Relaxed structures: Fm-3m PtSn2(110) on Cm B4C(010)

4 cells of PtSn2(110) on 3 of B4C(010), with [1-12] along [101]; the film is strained by +2.8% and −4.3% in the plane and +1.4% along its normal. The learned potential PET-MAD placed the film on the substrate, for up to three pairs of terminations. DFT then relaxed up to 6 Å on each side of the interface, with the rest of the substrate held and the rest of the film rigid, and the same atoms of each slab alone.

The interface (216 B, 54 C, 24 Pt and 48 Sn atoms), relaxed in r2SCAN+rVV10:
342
Lattice="0.8306 7.6664 0 -15.1239 0 0 0 0 43.2" pbc="T T F"
B -10.714 5.702 6.65
B -5.673 5.702 6.65
B -0.632 5.702 6.65
B -12.12 4.873 6.657
B -7.078 4.873 6.657
B -2.037 4.873 6.657
B -10.716 4.168 7.184
B -5.674 4.168 7.184
B -0.633 4.168 7.184
B -12.113 6.408 7.193
B -7.071 6.408 7.193
B -2.03 6.408 7.193
B -11.825 1.477 7.711
B -6.783 1.477 7.711
B -1.742 1.477 7.711
B -10.565 6.823 7.945
B -5.524 6.823 7.945
B -0.483 6.823 7.945
B -12.228 3.764 7.959
B -7.187 3.764 7.959
B -2.145 3.764 7.959
C -13.065 5.303 7.989
B -9.62 5.272 7.97
C -8.024 5.303 7.989
B -4.579 5.272 7.97
C -2.983 5.303 7.989
B 0.462 5.272 7.97
C -10.816 0.559 8.072
C -5.774 0.559 8.072
C -0.733 0.559 8.072
C -12.85 2.388 8.063
C -7.809 2.388 8.063
C -2.768 2.388 8.063
B -10.659 4.009 8.906
B -5.618 4.009 8.906
B -0.577 4.009 8.906
B -12.153 6.585 8.903
B -7.111 6.585 8.903
B -2.07 6.585 8.903
B -10.041 1.019 9.32
B -5 1.019 9.32
B 0.041 1.019 9.32
B -13.591 1.908 9.327
B -8.55 1.908 9.327
B -3.508 1.908 9.327
B -12.164 4.847 9.409
B -7.123 4.847 9.409
B -2.081 4.847 9.409
B -10.648 5.761 9.393
B -5.606 5.761 9.393
B -0.565 5.761 9.393
B -13.601 0.198 9.87
B -8.56 0.198 9.87
B -3.519 0.198 9.87
B -10.046 2.723 9.877
B -5.004 2.723 9.877
B 0.037 2.723 9.877
B -10.086 0.007 10.766
B -5.045 0.007 10.766
B -0.004 0.007 10.766
B -12.582 1.413 10.769
B -7.541 1.413 10.769
B -2.5 1.413 10.769
C -10.943 1.499 10.775
C -5.901 1.499 10.775
C -0.86 1.499 10.775
B -13.553 2.926 10.763
B -8.512 2.926 10.763
B -3.47 2.926 10.763
C -12.869 4.381 10.769
C -7.828 4.381 10.769
C -2.786 4.381 10.769
B -13.949 5.317 10.813
B -8.908 5.317 10.813
B -3.867 5.317 10.813
C -9.982 6.261 10.762
C -4.94 6.261 10.762
C 0.101 6.261 10.762
B -13.594 0.189 11.675
B -8.553 0.189 11.675
B -3.511 0.189 11.675
B -10.053 2.734 11.666
B -5.011 2.734 11.666
B 0.03 2.734 11.666
B -12.149 4.849 12.126
B -7.108 4.849 12.126
B -2.067 4.849 12.126
B -10.652 5.756 12.14
B -5.611 5.756 12.14
B -0.57 5.756 12.14
B -10.044 1.016 12.203
B -5.003 1.016 12.203
B 0.039 1.016 12.203
B -13.588 1.923 12.189
B -8.547 1.923 12.189
B -3.506 1.923 12.189
B -10.658 4.022 12.653
B -5.617 4.022 12.653
B -0.575 4.022 12.653
B -12.158 6.567 12.662
B -7.117 6.567 12.662
B -2.075 6.567 12.662
C -10.776 0.557 13.562
C -5.735 0.557 13.562
C -0.693 0.557 13.562
B -11.865 1.486 13.562
B -6.824 1.486 13.562
B -1.782 1.486 13.562
C -12.928 2.435 13.562
C -7.887 2.435 13.562
C -2.846 2.435 13.562
B -12.188 3.832 13.562
B -7.147 3.832 13.562
B -2.106 3.832 13.562
C -13.044 5.339 13.562
B -9.655 5.252 13.562
C -8.003 5.339 13.562
B -4.614 5.252 13.562
C -2.962 5.339 13.562
B 0.427 5.252 13.562
B -10.62 6.772 13.562
B -5.578 6.772 13.562
B -0.537 6.772 13.562
B -10.658 4.022 14.471
B -5.617 4.022 14.471
B -0.575 4.022 14.471
B -12.158 6.567 14.462
B -7.117 6.567 14.462
B -2.075 6.567 14.462
B -10.044 1.016 14.921
B -5.003 1.016 14.921
B 0.039 1.016 14.921
B -13.588 1.923 14.935
B -8.547 1.923 14.935
B -3.506 1.923 14.935
B -12.149 4.849 14.998
B -7.108 4.849 14.998
B -2.067 4.849 14.998
B -10.652 5.756 14.985
B -5.611 5.756 14.985
B -0.57 5.756 14.985
B -13.594 0.189 15.449
B -8.553 0.189 15.449
B -3.511 0.189 15.449
B -10.053 2.734 15.458
B -5.011 2.734 15.458
B 0.03 2.734 15.458
B -12.591 1.418 16.358
B -7.55 1.418 16.358
B -2.509 1.418 16.358
C -10.939 1.506 16.358
C -5.897 1.506 16.358
C -0.856 1.506 16.358
B -13.556 2.938 16.358
B -8.514 2.938 16.358
B -3.473 2.938 16.358
C -12.881 4.39 16.358
C -7.84 4.39 16.358
C -2.799 4.39 16.358
B -13.97 5.319 16.358
B -8.929 5.319 16.358
B -3.888 5.319 16.358
C -9.992 6.268 16.358
C -4.951 6.268 16.358
C 0.09 6.268 16.358
B -9.252 7.665 16.358
B -4.211 7.665 16.358
B 0.83 7.665 16.358
B -13.594 0.189 17.267
B -8.553 0.189 17.267
B -3.511 0.189 17.267
B -10.053 2.734 17.258
B -5.011 2.734 17.258
B 0.03 2.734 17.258
B -12.149 4.849 17.717
B -7.108 4.849 17.717
B -2.067 4.849 17.717
B -10.652 5.756 17.731
B -5.611 5.756 17.731
B -0.57 5.756 17.731
B -10.044 1.016 17.794
B -5.003 1.016 17.794
B 0.039 1.016 17.794
B -13.588 1.923 17.78
B -8.547 1.923 17.78
B -3.506 1.923 17.78
B -10.658 4.022 18.245
B -5.617 4.022 18.245
B -0.575 4.022 18.245
B -12.158 6.567 18.253
B -7.117 6.567 18.253
B -2.075 6.567 18.253
B -11.871 1.483 19.145
B -12.19 3.825 19.149
B -2.113 3.834 19.15
C -13.049 5.338 19.14
C -7.999 5.342 19.14
C -2.966 5.346 19.14
B 0.424 5.254 19.146
C -10.779 0.559 19.16
C -5.732 0.57 19.158
C -0.697 0.565 19.156
B -6.829 1.491 19.151
B -1.796 1.489 19.156
C -12.936 2.428 19.163
C -7.903 2.434 19.167
C -2.862 2.436 19.174
B -7.149 3.833 19.151
B -9.651 5.253 19.159
B -4.608 5.254 19.151
B -10.624 6.769 19.162
B -5.568 6.772 19.159
B -0.543 6.777 19.152
B -0.589 4.035 20.048
B -7.098 6.557 20.039
B -10.663 4.018 20.064
B -5.619 4.035 20.058
B -12.168 6.557 20.051
B -2.084 6.581 20.06
B -10.072 0.992 20.541
B -5.014 1.038 20.529
B 0.019 1.008 20.525
B -13.583 1.92 20.547
B -8.565 1.929 20.547
B -3.535 1.958 20.564
B -12.158 4.844 20.569
B -7.113 4.858 20.568
B -2.117 4.867 20.569
B -10.664 5.736 20.578
B -5.549 5.74 20.592
B -0.577 5.756 20.56
B -8.577 0.152 21.013
B 0.032 2.742 21.036
B -13.62 0.17 21.067
B -3.532 0.201 21.085
B -10.063 2.745 21.102
B -5.045 2.791 21.09
B -7.533 1.4 21.91
C -5.919 1.527 21.914
C -0.896 1.52 21.935
C -12.855 4.416 21.915
C -7.859 4.417 21.895
C -2.774 4.439 21.931
C 0.081 6.22 21.939
B -12.597 1.414 21.981
C -10.933 1.431 21.975
B -2.553 1.458 21.984
B -8.463 2.936 22.013
B -13.515 2.975 21.98
B -3.5 3.032 21.985
B -13.897 5.37 22.02
C -10.1 6.178 22.003
C -4.896 6.218 21.97
B -9.306 7.544 21.988
B -4.279 7.665 21.966
B 0.742 7.657 22
B -8.998 5.247 22.105
B -3.649 5.534 22.563
B -8.535 0.108 22.768
B 0.035 2.705 22.818
B -13.65 0.242 22.862
B -3.614 0.232 22.945
B -9.971 2.525 22.879
B -5.06 2.784 22.94
B -5.102 1.082 23.349
Sn -1.037 4.668 23.261
Sn -6.566 5.818 23.326
B -9.991 0.901 23.364
B -0.052 1.066 23.405
B -8.47 1.736 23.354
B -13.603 1.925 23.395
B -3.545 1.96 23.393
Sn -11.657 5.732 23.627
Pt -2.665 6.269 24.416
Pt -5.879 3.885 24.923
Sn -1.649 0.561 25.049
Sn -6.703 1.302 24.993
Sn -12.474 3.071 25.031
Pt -13.666 0.19 25.062
Pt -9.935 2.208 25.052
Sn -8.773 4.646 25.148
Sn -3.22 3.545 25.155
Sn -9.078 0.608 27.142
Sn -0.903 4.541 27.119
Sn -6.587 5.336 27.175
Sn -12.142 6.414 27.159
Sn -2.789 7.159 27.158
Sn -14.575 1.514 27.258
Pt -2.233 2.033 27.335
Sn -5.028 2.539 27.315
Pt -6.341 0.141 27.401
Sn -10.598 3.438 27.376
Pt -13.348 3.963 27.399
Pt -9.405 5.879 27.438
Pt -13.811 0.13 29.59
Sn -1.456 0.656 29.591
Sn -7.055 1.522 29.59
Pt -9.823 2.046 29.59
Sn -12.591 2.572 29.591
Sn -3.066 3.438 29.59
Pt -5.834 3.963 29.59
Sn -8.602 4.489 29.591
Sn -14.202 5.355 29.59
Pt -1.845 5.88 29.59
Sn -4.614 6.405 29.591
Sn -10.213 7.271 29.59
Pt -6.249 0.13 31.904
Sn -9.018 0.656 31.905
Sn -14.617 1.522 31.904
Pt -2.261 2.046 31.904
Sn -5.029 2.572 31.905
Sn -10.628 3.438 31.904
Pt -13.396 3.963 31.904
Sn -1.04 4.489 31.905
Sn -6.64 5.355 31.904
Pt -9.407 5.88 31.904
Sn -12.176 6.405 31.905
Sn -2.651 7.271 31.904
Pt -13.811 0.133 34.138
Pt -9.822 2.049 34.138
Pt -5.834 3.966 34.138
Pt -1.845 5.883 34.138
Sn -1.431 0.634 34.222
Sn -7.08 1.55 34.222
Sn -12.567 2.551 34.222
Sn -3.091 3.467 34.222
Sn -8.578 4.467 34.222
Sn -14.227 5.383 34.222
Sn -4.59 6.384 34.222
Sn -10.238 7.3 34.222
Pt -6.255 0.133 36.315
Pt -2.266 2.05 36.315
Pt -13.402 3.966 36.315
Pt -9.413 5.883 36.315
Sn -9.023 0.675 36.602
Sn -14.619 1.504 36.608
Sn -5.034 2.592 36.602
Sn -10.63 3.42 36.608
Sn -1.046 4.509 36.602
Sn -6.642 5.337 36.608
Sn -12.181 6.425 36.602
Sn -2.653 7.253 36.608

The strained slab of Fm-3m PtSn2(110) alone (24 Pt and 48 Sn atoms), relaxed in r2SCAN+rVV10:
72
Lattice="0.8306 7.6664 0 -15.1239 0 0 0 0 25.6" pbc="T T F"
Sn -1.556 0.789 6.937
Sn -7.184 1.577 6.937
Sn -12.692 2.706 6.937
Sn -3.195 3.493 6.937
Sn -8.703 4.622 6.937
Sn -14.33 5.41 6.937
Sn -4.714 6.539 6.937
Sn -10.342 7.326 6.937
Pt -13.926 0.225 7.304
Pt -9.938 2.141 7.304
Pt -5.949 4.058 7.304
Pt -1.961 5.974 7.304
Sn -9.082 0.707 9.341
Sn -14.781 1.659 9.341
Sn -5.094 2.624 9.341
Sn -10.793 3.575 9.341
Sn -1.105 4.54 9.341
Sn -6.804 5.492 9.341
Sn -12.24 6.457 9.341
Sn -2.815 7.408 9.341
Pt -6.364 0.224 9.424
Pt -2.375 2.141 9.424
Pt -13.511 4.058 9.424
Pt -9.522 5.974 9.424
Pt -13.926 0.225 11.644
Sn -1.57 0.75 11.644
Sn -7.17 1.616 11.643
Pt -9.937 2.141 11.644
Sn -12.706 2.667 11.644
Sn -3.181 3.533 11.643
Pt -5.949 4.058 11.644
Sn -8.717 4.584 11.644
Sn -14.316 5.449 11.643
Pt -1.96 5.974 11.644
Sn -4.728 6.5 11.644
Sn -10.328 7.366 11.643
Pt -6.364 0.225 13.957
Sn -9.132 0.75 13.958
Sn -14.732 1.616 13.957
Pt -2.375 2.141 13.957
Sn -5.144 2.667 13.958
Sn -10.743 3.533 13.957
Pt -13.511 4.058 13.957
Sn -1.155 4.584 13.958
Sn -6.754 5.449 13.957
Pt -9.522 5.974 13.957
Sn -12.29 6.5 13.958
Sn -2.766 7.366 13.957
Pt -13.925 0.228 16.191
Pt -9.937 2.144 16.191
Pt -5.948 4.061 16.191
Pt -1.96 5.977 16.191
Sn -1.546 0.729 16.276
Sn -7.195 1.645 16.275
Sn -12.681 2.645 16.276
Sn -3.206 3.562 16.275
Sn -8.693 4.562 16.276
Sn -14.341 5.478 16.275
Sn -4.704 6.479 16.276
Sn -10.353 7.395 16.275
Pt -6.37 0.228 18.368
Pt -2.381 2.144 18.368
Pt -13.516 4.061 18.368
Pt -9.528 5.977 18.368
Sn -9.138 0.77 18.655
Sn -14.733 1.598 18.661
Sn -5.149 2.687 18.655
Sn -10.745 3.515 18.661
Sn -1.161 4.603 18.655
Sn -6.756 5.431 18.661
Sn -12.296 6.52 18.655
Sn -2.768 7.348 18.661

The interface (216 B, 54 C, 24 Pt and 48 Sn atoms), relaxed in r2SCAN+rVV10:
342
Lattice="0.8306 7.6664 0 -15.1239 0 0 0 0 44.8" pbc="T T F"
B -13.189 0.155 7.27
B -8.148 0.155 7.27
B -3.107 0.155 7.27
B -13.478 1.666 7.519
B -8.437 1.666 7.519
B -3.396 1.666 7.519
B -14.651 0.518 7.899
B -9.61 0.518 7.899
B -4.569 0.518 7.899
B -12.177 6.344 8.012
B -7.136 6.344 8.012
B -2.095 6.344 8.012
B -12.078 1.214 8.363
B -7.037 1.214 8.363
B -1.996 1.214 8.363
C -12.891 2.494 8.664
C -7.85 2.494 8.664
C -2.809 2.494 8.664
C -10.808 0.466 8.755
C -5.767 0.466 8.755
C -0.726 0.466 8.755
B -12.223 3.897 8.819
B -7.181 3.897 8.819
B -2.14 3.897 8.819
C -13.074 5.29 8.816
C -8.033 5.29 8.816
C -2.992 5.29 8.816
B -10.648 6.657 8.809
B -5.606 6.657 8.809
B -0.565 6.657 8.809
B -9.688 5.214 8.929
B -4.647 5.214 8.929
B 0.395 5.214 8.929
B -10.693 4.025 9.693
B -5.651 4.025 9.693
B -0.61 4.025 9.693
B -12.159 6.535 9.764
B -7.118 6.535 9.764
B -2.076 6.535 9.764
B -10.07 1.012 10.113
B -5.028 1.012 10.113
B 0.013 1.012 10.113
B -13.561 1.953 10.103
B -8.519 1.953 10.103
B -3.478 1.953 10.103
B -12.161 4.85 10.272
B -7.12 4.85 10.272
B -2.079 4.85 10.272
B -10.693 5.741 10.28
B -5.651 5.741 10.28
B -0.61 5.741 10.28
B -10.067 2.73 10.634
B -5.026 2.73 10.634
B 0.015 2.73 10.634
B -13.591 0.205 10.65
B -8.549 0.205 10.65
B -3.508 0.205 10.65
B -12.58 1.423 11.54
B -7.539 1.423 11.54
B -2.498 1.423 11.54
C -10.943 1.492 11.54
C -5.902 1.492 11.54
C -0.86 1.492 11.54
B -10.089 0.014 11.56
B -5.047 0.014 11.56
B -0.006 0.014 11.56
B -13.555 2.927 11.556
B -8.513 2.927 11.556
B -3.472 2.927 11.556
C -12.891 4.367 11.598
C -7.85 4.367 11.598
C -2.809 4.367 11.598
B -13.966 5.31 11.6
B -8.925 5.31 11.6
B -3.884 5.31 11.6
C -9.975 6.282 11.589
C -4.933 6.282 11.589
C 0.108 6.282 11.589
B -13.594 0.189 12.467
B -8.553 0.189 12.467
B -3.511 0.189 12.467
B -10.053 2.734 12.458
B -5.011 2.734 12.458
B 0.03 2.734 12.458
B -12.149 4.849 12.918
B -7.108 4.849 12.918
B -2.067 4.849 12.918
B -10.652 5.756 12.931
B -5.611 5.756 12.931
B -0.57 5.756 12.931
B -10.044 1.016 12.995
B -5.003 1.016 12.995
B 0.039 1.016 12.995
B -13.588 1.923 12.981
B -8.547 1.923 12.981
B -3.506 1.923 12.981
B -10.658 4.022 13.445
B -5.617 4.022 13.445
B -0.575 4.022 13.445
B -12.158 6.567 13.454
B -7.117 6.567 13.454
B -2.075 6.567 13.454
C -10.776 0.557 14.354
C -5.735 0.557 14.354
C -0.693 0.557 14.354
B -11.865 1.486 14.354
B -6.824 1.486 14.354
B -1.782 1.486 14.354
C -12.928 2.435 14.354
C -7.887 2.435 14.354
C -2.846 2.435 14.354
B -12.188 3.832 14.354
B -7.147 3.832 14.354
B -2.106 3.832 14.354
C -13.044 5.339 14.354
B -9.655 5.252 14.354
C -8.003 5.339 14.354
B -4.614 5.252 14.354
C -2.962 5.339 14.354
B 0.427 5.252 14.354
B -10.62 6.772 14.354
B -5.578 6.772 14.354
B -0.537 6.772 14.354
B -10.658 4.022 15.263
B -5.617 4.022 15.263
B -0.575 4.022 15.263
B -12.158 6.567 15.254
B -7.117 6.567 15.254
B -2.075 6.567 15.254
B -10.044 1.016 15.713
B -5.003 1.016 15.713
B 0.039 1.016 15.713
B -13.588 1.923 15.727
B -8.547 1.923 15.727
B -3.506 1.923 15.727
B -12.149 4.849 15.79
B -7.108 4.849 15.79
B -2.067 4.849 15.79
B -10.652 5.756 15.777
B -5.611 5.756 15.777
B -0.57 5.756 15.777
B -13.594 0.189 16.241
B -8.553 0.189 16.241
B -3.511 0.189 16.241
B -10.053 2.734 16.25
B -5.011 2.734 16.25
B 0.03 2.734 16.25
B -12.591 1.418 17.15
B -7.55 1.418 17.15
B -2.509 1.418 17.15
C -10.939 1.506 17.15
C -5.897 1.506 17.15
C -0.856 1.506 17.15
B -13.556 2.938 17.15
B -8.514 2.938 17.15
B -3.473 2.938 17.15
C -12.881 4.39 17.15
C -7.84 4.39 17.15
C -2.799 4.39 17.15
B -13.97 5.319 17.15
B -8.929 5.319 17.15
B -3.888 5.319 17.15
C -9.992 6.268 17.15
C -4.951 6.268 17.15
C 0.09 6.268 17.15
B -9.252 7.665 17.15
B -4.211 7.665 17.15
B 0.83 7.665 17.15
B -10.053 2.734 18.05
B -5.011 2.734 18.05
B 0.03 2.734 18.05
B -13.594 0.189 18.058
B -8.553 0.189 18.058
B -3.511 0.189 18.058
B -12.149 4.849 18.509
B -7.108 4.849 18.509
B -2.067 4.849 18.509
B -10.652 5.756 18.523
B -5.611 5.756 18.523
B -0.57 5.756 18.523
B -10.044 1.016 18.586
B -5.003 1.016 18.586
B 0.039 1.016 18.586
B -13.588 1.923 18.572
B -8.547 1.923 18.572
B -3.506 1.923 18.572
B -10.658 4.022 19.037
B -5.617 4.022 19.037
B -0.575 4.022 19.037
B -12.158 6.567 19.045
B -7.117 6.567 19.045
B -2.075 6.567 19.045
C -10.804 0.54 19.892
C -5.758 0.539 19.902
C -0.705 0.542 19.906
B -11.885 1.479 19.927
B -6.843 1.472 19.911
B -1.794 1.474 19.92
C -7.858 2.463 19.898
C -2.828 2.451 19.915
B -10.626 6.762 19.945
C -12.93 2.449 19.95
B -12.19 3.842 19.951
B -2.111 3.85 19.957
B -7.143 3.857 19.957
B 0.422 5.25 19.975
C -13.047 5.338 19.964
B -9.65 5.258 19.957
C -8.003 5.341 19.962
B -4.614 5.267 19.968
C -2.968 5.346 19.955
B -5.586 6.762 19.956
B -0.545 6.761 19.96
B -10.652 4.037 20.845
B -0.603 4.029 20.895
B -5.614 4.053 20.866
B -12.157 6.563 20.869
B -7.132 6.561 20.862
B -2.098 6.565 20.866
B -10.024 1.011 21.183
B -5.004 1.016 21.208
B 0.049 0.989 21.223
B -8.549 1.901 21.204
B -3.514 1.883 21.233
B -13.615 1.915 21.297
B -12.152 4.843 21.397
B -7.141 4.855 21.44
B -2.14 4.872 21.421
B -10.624 5.77 21.397
B -5.613 5.787 21.428
B -0.577 5.758 21.416
B -10.019 2.698 21.687
B -4.988 2.703 21.714
B -13.622 0.185 21.832
B -8.575 0.201 21.777
B -3.567 0.185 21.803
B 0.001 2.686 21.824
B -10.097 0.051 22.641
B -12.569 1.403 22.635
B -7.573 1.417 22.585
B -2.517 1.36 22.579
C -0.895 1.382 22.618
C -10.929 1.465 22.622
B -8.521 2.867 22.643
B -0.028 0.025 22.673
B -5.113 0.078 22.682
C -5.93 1.493 22.666
B -3.446 2.86 22.657
B -13.611 2.847 22.792
C -12.861 4.332 22.8
C -7.894 4.347 22.786
C -2.926 4.383 22.76
C -9.954 6.309 22.791
B -13.928 5.306 22.943
C 0.104 6.263 22.872
C -5.008 6.388 22.897
B -9.101 5.126 23.216
B -4.255 5.085 23.18
B -10.057 2.552 23.4
B -5.093 2.687 23.41
B -0.107 2.437 23.592
B -1.857 4.58 23.884
B -11.869 4.448 23.998
B -10.519 5.532 24.083
B -5.865 5.814 24.081
B -5.438 4.106 24.178
B -7.07 4.607 24.158
B -0.74 5.827 24.18
B -10.241 3.88 24.386
B -1.011 3.396 24.653
Sn -12.838 1.653 25.089
Sn -3.229 2.342 25.069
Sn -6.899 0.83 25.708
Pt -7.298 6.139 25.845
Sn -8.38 3.468 25.861
Sn -10.121 6.888 25.941
Sn -0.791 7.373 25.929
Pt -0.206 2.03 26.027
Pt -11.77 4.032 26.05
Sn -14.333 4.67 26.004
Sn -4.433 5.348 26.126
Pt -4.32 0.21 26.294
Sn -14.416 0.745 28.198
Sn -10.628 2.681 28.151
Sn -1.113 3.455 28.221
Sn -6.565 4.698 28.238
Sn -8.091 7.453 28.201
Sn -5.111 1.742 28.305
Pt -7.838 2.285 28.328
Sn -12.183 5.486 28.279
Pt 0.163 5.985 28.336
Pt -11.683 0.187 28.4
Pt -3.775 4.099 28.42
Sn -2.507 6.513 28.379
Pt -4.204 0.257 30.588
Sn -6.972 0.783 30.588
Sn -12.571 1.648 30.587
Pt -0.215 2.173 30.588
Sn -2.983 2.699 30.588
Sn -8.583 3.565 30.587
Pt -11.351 4.09 30.588
Sn -14.119 4.616 30.588
Sn -4.594 5.482 30.587
Pt -7.362 6.007 30.588
Sn -10.13 6.532 30.588
Sn -0.606 7.398 30.587
Pt -11.766 0.257 32.902
Sn -14.534 0.783 32.902
Sn -5.01 1.648 32.901
Pt -7.777 2.173 32.902
Sn -10.545 2.699 32.902
Sn -1.021 3.565 32.901
Pt -3.788 4.09 32.902
Sn -6.557 4.616 32.902
Sn -12.156 5.482 32.901
Pt 0.2 6.007 32.902
Sn -2.568 6.532 32.902
Sn -8.168 7.398 32.901
Pt -4.203 0.26 35.135
Pt -0.215 2.176 35.135
Pt -11.35 4.093 35.135
Pt -7.361 6.01 35.135
Sn -6.948 0.761 35.22
Sn -12.596 1.677 35.219
Sn -2.959 2.678 35.22
Sn -8.608 3.594 35.219
Sn -14.095 4.594 35.22
Sn -4.619 5.51 35.219
Sn -10.106 6.511 35.22
Sn -0.63 7.427 35.219
Pt -11.771 0.26 37.313
Pt -7.783 2.176 37.313
Pt -3.794 4.093 37.313
Pt 0.195 6.01 37.313
Sn -14.54 0.802 37.599
Sn -5.011 1.631 37.605
Sn -10.551 2.719 37.599
Sn -1.023 3.547 37.605
Sn -6.562 4.636 37.599
Sn -12.158 5.464 37.605
Sn -2.574 6.552 37.599
Sn -8.169 7.38 37.605
